Relaxed structures: Fm-3m Au(100) on I-4 ZnAl2Te4(100)

8 cells of Au(100) on 1 of ZnAl2Te4(100), with [011] along [010]; the film is strained by +3.3% and +1.8% in the plane and −4.7% along its normal. The learned potential PET-MAD placed the film on the substrate, for up to three pairs of terminations. DFT then relaxed up to 6 Å on each side of the interface, with the rest of the substrate held and the rest of the film rigid, and the same atoms of each slab alone.

The strained slab of Fm-3m Au(100) alone (Au48), relaxed in r2SCAN+rVV10:
48
Lattice="6.006 0 0 0 11.8358 0 0 0 23.04" pbc="T T F"
Au 0.109 2.363 6.614
Au 3.112 2.363 6.614
Au 0.109 5.322 6.614
Au 3.112 5.322 6.614
Au 0.109 8.281 6.614
Au 3.112 8.281 6.614
Au 0.109 11.239 6.614
Au 3.112 11.239 6.614
Au 1.608 0.882 8.551
Au 4.611 0.882 8.551
Au 1.608 3.841 8.551
Au 4.611 3.841 8.551
Au 1.608 6.8 8.551
Au 4.611 6.8 8.551
Au 1.608 9.759 8.551
Au 4.611 9.759 8.551
Au 0.106 2.363 10.534
Au 3.109 2.363 10.534
Au 0.106 5.322 10.534
Au 3.109 5.322 10.534
Au 0.106 8.281 10.534
Au 3.109 8.281 10.534
Au 0.106 11.24 10.534
Au 3.109 11.24 10.534
Au 1.608 0.884 12.506
Au 4.611 0.884 12.506
Au 1.608 3.842 12.506
Au 4.611 3.842 12.506
Au 1.608 6.802 12.506
Au 4.611 6.802 12.506
Au 1.608 9.76 12.506
Au 4.611 9.76 12.506
Au 0.107 2.36 14.486
Au 3.11 2.36 14.486
Au 0.107 5.319 14.486
Au 3.11 5.319 14.486
Au 0.107 8.277 14.486
Au 3.11 8.277 14.486
Au 0.107 11.236 14.486
Au 3.11 11.236 14.486
Au 1.611 0.881 16.426
Au 4.614 0.881 16.426
Au 1.611 3.84 16.426
Au 4.614 3.84 16.426
Au 1.611 6.799 16.426
Au 4.614 6.799 16.426
Au 1.611 9.758 16.426
Au 4.614 9.758 16.426
